Relaxed crystal structures

Mn3Fe3BAs2 (P-62m), relaxed in r2SCAN:
{"group": "P-62m", "cell": {"a": 6.226, "c": 3.194}, "sites": [["Fe", "3f", 0.2387, 0, 0], ["Mn", "3g", 0.632, 0, 0.5], ["As", "2c", "1/3", "2/3", 0], ["B", "1b", 0, 0, 0.5]]}
